Relaxed surfaces of Ba2HfTiO6 (Fm-3m)

Miller indices refer to the conventional cell with roughly a = 8.1 Å. A slab's termination, or an adsorbate's site, needn't be the most stable one. Unless it was free, the lattice is the bulk crystal's, which may come from another functional.

A (211) slab (10 Ba, 5 Hf, 30 O and 5 Ti atoms), relaxed in r2SCAN:
50
Lattice="5.773 0 0 0 14.1409 0 0 0 24.175" pbc="T T F"
O 0.123 3.639 7.473
O 0.124 10.848 7.633
Ba 0.173 1.367 8.479
Ba 0.117 8.469 8.619
O 2.921 1.457 8.941
Hf 0.117 4.833 8.917
O 3.001 8.419 8.981
Ti 0.117 11.9 8.997
O 4.457 12.971 9.436
O 1.618 5.985 9.463
O 4.386 5.983 9.462
O 1.559 12.943 9.455
Hf 3.011 0.08 10.317
Ti 3.003 7.192 10.256
O 0.117 3.494 10.359
O 0.106 10.614 10.351
Ba 3.009 3.572 10.493
Ba 3 10.668 10.519
O 4.508 1.205 11.323
O 1.562 8.222 11.256
O 4.438 8.219 11.257
O 1.483 1.191 11.35
Ti 0.127 2.357 12.087
Ba 0.12 5.875 12.064
O 3 5.9 12.086
Hf 0.113 9.427 12.087
Ba 0.12 12.98 12.111
O 3 12.954 12.089
O 1.483 3.522 12.825
O 4.508 3.509 12.852
O 1.562 10.632 12.919
O 4.438 10.635 12.918
Ba 3.009 1.142 13.682
Ba 3 8.187 13.656
O 0.117 1.22 13.816
O 0.106 8.241 13.824
Hf 3.011 4.634 13.858
Ti 3.003 11.663 13.919
O 1.559 5.911 14.72
O 4.457 5.884 14.739
O 1.618 12.869 14.712
O 4.386 12.872 14.713
O 2.921 3.257 15.234
Ti 0.117 6.954 15.178
O 3.001 10.436 15.194
Hf 0.117 14.021 15.258
Ba 0.117 10.385 15.556
Ba 0.173 3.346 15.696
O 0.124 8.006 16.542
O 0.123 1.075 16.702

A (211) slab with H added as an adsorbate (10 Ba, 1 H, 5 Hf, 30 O and 5 Ti atoms, net moment 1 μB), relaxed in r2SCAN with the first 28 atoms held:
51
Lattice="5.773 0 0 0 14.1409 0 0 0 24.175" pbc="T T F"
O 0.123 3.639 6.223
O 0.124 10.848 6.383
Ba 0.173 1.367 7.229
Ba 0.117 8.469 7.369
O 2.921 1.457 7.691
Hf 0.117 4.833 7.667
O 3.001 8.419 7.731
Ti 0.117 11.9 7.747
O 1.618 5.985 8.213
O 4.386 5.983 8.212
O 1.559 12.943 8.205
O 4.457 12.971 8.186
Ti 3.003 7.192 9.006
Hf 3.011 0.08 9.067
O 0.117 3.494 9.109
O 0.106 10.614 9.101
Ba 3.009 3.572 9.243
Ba 3 10.668 9.269
O 1.562 8.222 10.006
O 4.438 8.219 10.007
O 1.483 1.191 10.1
O 4.508 1.205 10.073
Ti 0.127 2.357 10.837
Ba 0.12 5.875 10.814
O 3 5.9 10.836
Hf 0.113 9.427 10.837
O 3 12.954 10.839
Ba 0.12 12.98 10.861
O 1.54 3.566 11.743
O 4.497 3.568 11.734
O 1.559 10.633 11.677
O 4.44 10.629 11.682
Ba 3.008 1.105 12.366
Ba 3.003 8.284 12.429
Hf 3.01 4.751 12.505
O 0.112 1.207 12.596
O 0.117 8.243 12.577
Ti 3.002 11.692 12.676
O 1.571 5.93 13.518
O 4.45 5.927 13.519
O 1.612 12.901 13.474
O 4.391 12.897 13.479
Ti 0.122 6.991 13.95
O 2.993 10.457 13.96
Hf 0.116 14.054 14.051
O 3.01 3.327 14.199
Ba 0.129 3.387 14.229
Ba 0.12 10.438 14.278
H 3.024 3.542 15.135
O 0.121 8.051 15.303
O 0.121 1.194 15.438

A (211) slab with H added as an adsorbate (10 Ba, 1 H, 5 Hf, 30 O and 5 Ti atoms, net moment 1 μB), relaxed in r2SCAN with the first 28 atoms held:
51
Lattice="5.773 0 0 0 14.1409 0 0 0 24.175" pbc="T T F"
O 0.123 3.639 6.223
O 0.124 10.848 6.383
Ba 0.173 1.367 7.229
Ba 0.117 8.469 7.369
O 2.921 1.457 7.691
Hf 0.117 4.833 7.667
O 3.001 8.419 7.731
Ti 0.117 11.9 7.747
O 1.618 5.985 8.213
O 4.386 5.983 8.212
O 1.559 12.943 8.205
O 4.457 12.971 8.186
Ti 3.003 7.192 9.006
Hf 3.011 0.08 9.067
O 0.117 3.494 9.109
O 0.106 10.614 9.101
Ba 3.009 3.572 9.243
Ba 3 10.668 9.269
O 1.562 8.222 10.006
O 4.438 8.219 10.007
O 1.483 1.191 10.1
O 4.508 1.205 10.073
Ti 0.127 2.357 10.837
Ba 0.12 5.875 10.814
O 3 5.9 10.836
Hf 0.113 9.427 10.837
O 3 12.954 10.839
Ba 0.12 12.98 10.861
O 1.515 3.56 11.698
O 4.542 3.57 11.663
O 1.553 10.641 11.675
O 4.441 10.633 11.68
Ba 3.013 1.181 12.385
Ba 3.006 8.194 12.396
Hf 3.006 4.644 12.611
O 0.128 8.254 12.585
Ti 3.002 11.649 12.637
O 0.117 1.235 12.724
O 1.548 5.901 13.544
O 4.468 5.928 13.525
O 1.58 12.909 13.506
O 4.435 12.899 13.505
O 3.108 3.274 14.038
Ti 0.126 6.995 13.956
O 2.989 10.461 13.961
Hf 0.118 14.005 14.072
Ba 0.079 3.511 14.208
Ba 0.124 10.397 14.257
O 0.12 8.054 15.319
O 0.121 0.994 15.742
H 0.122 0.97 16.696

A (211) slab (10 Ba, 5 Hf, 30 O and 5 Ti atoms), relaxed in HSE06+D4 with the first 28 atoms held:
50
Lattice="5.773 0 0 0 14.1409 0 0 0 24.175" pbc="T T F"
O 0.123 3.639 6.223
O 0.124 10.848 6.383
Ba 0.173 1.367 7.229
Ba 0.117 8.469 7.369
O 2.921 1.457 7.691
Hf 0.117 4.833 7.667
O 3.001 8.419 7.731
Ti 0.117 11.9 7.747
O 1.618 5.985 8.213
O 4.386 5.983 8.212
O 1.559 12.943 8.205
O 4.457 12.971 8.186
Ti 3.003 7.192 9.006
Hf 3.011 0.08 9.067
O 0.117 3.494 9.109
O 0.106 10.614 9.101
Ba 3.009 3.572 9.243
Ba 3 10.668 9.269
O 1.562 8.222 10.006
O 4.438 8.219 10.007
O 1.483 1.191 10.1
O 4.508 1.205 10.073
Ti 0.127 2.357 10.837
Ba 0.12 5.875 10.814
O 3 5.9 10.836
Hf 0.113 9.427 10.837
O 3 12.954 10.839
Ba 0.12 12.98 10.861
O 1.474 3.525 11.545
O 4.508 3.503 11.584
O 4.438 10.641 11.645
O 1.567 10.631 11.654
Ba 3.013 1.151 12.397
Ba 2.998 8.195 12.373
O 0.119 1.223 12.542
Hf 3.014 4.639 12.586
O 0.101 8.24 12.561
Ti 3.003 11.67 12.643
O 1.556 5.925 13.437
O 1.617 12.869 13.424
O 4.389 12.879 13.426
O 4.465 5.885 13.461
O 2.874 3.256 13.949
Ti 0.115 6.951 13.901
O 3.018 10.454 13.905
Hf 0.122 14.018 13.981
Ba 0.102 10.371 14.274
Ba 0.223 3.333 14.423
O 0.117 7.999 15.252
O 0.144 1.08 15.414

A (211) slab with H added as an adsorbate (10 Ba, 1 H, 5 Hf, 30 O and 5 Ti atoms, net moment 1 μB), relaxed in HSE06+D4 with the first 28 atoms held:
51
Lattice="5.773 0 0 0 14.1409 0 0 0 24.175" pbc="T T F"
O 0.123 3.639 6.223
O 0.124 10.848 6.383
Ba 0.173 1.367 7.229
Ba 0.117 8.469 7.369
O 2.921 1.457 7.691
Hf 0.117 4.833 7.667
O 3.001 8.419 7.731
Ti 0.117 11.9 7.747
O 1.618 5.985 8.213
O 4.386 5.983 8.212
O 1.559 12.943 8.205
O 4.457 12.971 8.186
Ti 3.003 7.192 9.006
Hf 3.011 0.08 9.067
O 0.117 3.494 9.109
O 0.106 10.614 9.101
Ba 3.009 3.572 9.243
Ba 3 10.668 9.269
O 1.562 8.222 10.006
O 4.438 8.219 10.007
O 1.483 1.191 10.1
O 4.508 1.205 10.073
Ti 0.127 2.357 10.837
Ba 0.12 5.875 10.814
O 3 5.9 10.836
Hf 0.113 9.427 10.837
O 3 12.954 10.839
Ba 0.12 12.98 10.861
O 4.5 3.586 11.748
O 1.563 10.636 11.655
O 4.435 10.628 11.665
O 1.55 3.585 11.761
Ba 3.009 1.127 12.315
Ba 3.005 8.28 12.404
Hf 3.013 4.755 12.505
O 0.111 1.181 12.603
O 0.121 8.254 12.567
Ti 3.001 11.702 12.659
O 1.62 12.883 13.447
O 1.577 5.964 13.503
O 4.46 5.958 13.499
O 4.391 12.867 13.455
Ti 0.128 6.999 13.934
O 2.982 10.467 13.913
Hf 0.116 14.03 14.038
O 3.021 3.344 14.203
Ba 0.134 3.354 14.193
Ba 0.127 10.418 14.252
H 3.032 3.542 15.139
O 0.123 8.063 15.272
O 0.123 1.17 15.416
